Relaxed point defects in InTe (Fm-3m)

Each is one defect in a periodic cell, named by the atoms that it adds and removes. Nearby atoms may have rearranged, and its site needn't be the most stable one. Unless it was free, the lattice is the bulk crystal's, which may come from another functional.

One In vacancy (In26Te27), relaxed in r2SCAN+rVV10:
53
Lattice="-9.2853 0 9.2853 9.2853 -9.2853 0 0 9.2853 9.2853" pbc="T T T"
In 6.214 -6.214 0
In 3.072 -3.072 0
In 3.1 -6.186 3.1
Te 6.189 -6.189 3.097
In 0 -3.072 3.072
Te 3.097 -3.097 3.097
In 6.186 -3.1 3.1
In -3.072 0 3.072
In 3.072 0 3.072
In 0 3.072 3.072
Te 0 0 3.174
In 0 0 6.149
In 0 -6.214 6.214
Te 3.097 -6.189 6.189
In 6.186 -6.186 6.186
Te 0 -3.065 6.22
In 3.1 -3.1 6.186
Te 6.189 -3.097 6.189
In -6.214 0 6.214
Te -3.065 0 6.22
Te 3.065 0 6.22
In 6.214 0 6.214
Te 0 3.065 6.22
In 0 6.214 6.214
Te 0 -6.111 9.285
Te -3.065 -3.065 9.285
In 0 -3.137 9.285
Te 3.065 -3.065 9.285
Te -6.111 0 9.285
In -3.137 0 9.285
Te 0 0 9.285
In 3.137 0 9.285
Te 6.111 0 9.285
In -6.214 3.072 9.285
Te -3.065 3.065 9.285
In 0 3.137 9.285
Te 3.065 3.065 9.285
Te 0 6.111 9.285
In -3.072 6.214 9.285
Te 0 -3.065 12.35
Te -3.065 0 12.35
In 0 0 12.422
Te 3.065 0 12.35
Te -6.189 3.097 12.382
In -3.1 3.1 12.385
Te 0 3.065 12.35
In -6.186 6.186 12.385
Te -3.097 6.189 12.382
Te 0 0 15.396
In -6.186 3.1 15.471
Te -3.097 3.097 15.474
Te -6.189 6.189 15.474
In -3.1 6.186 15.471
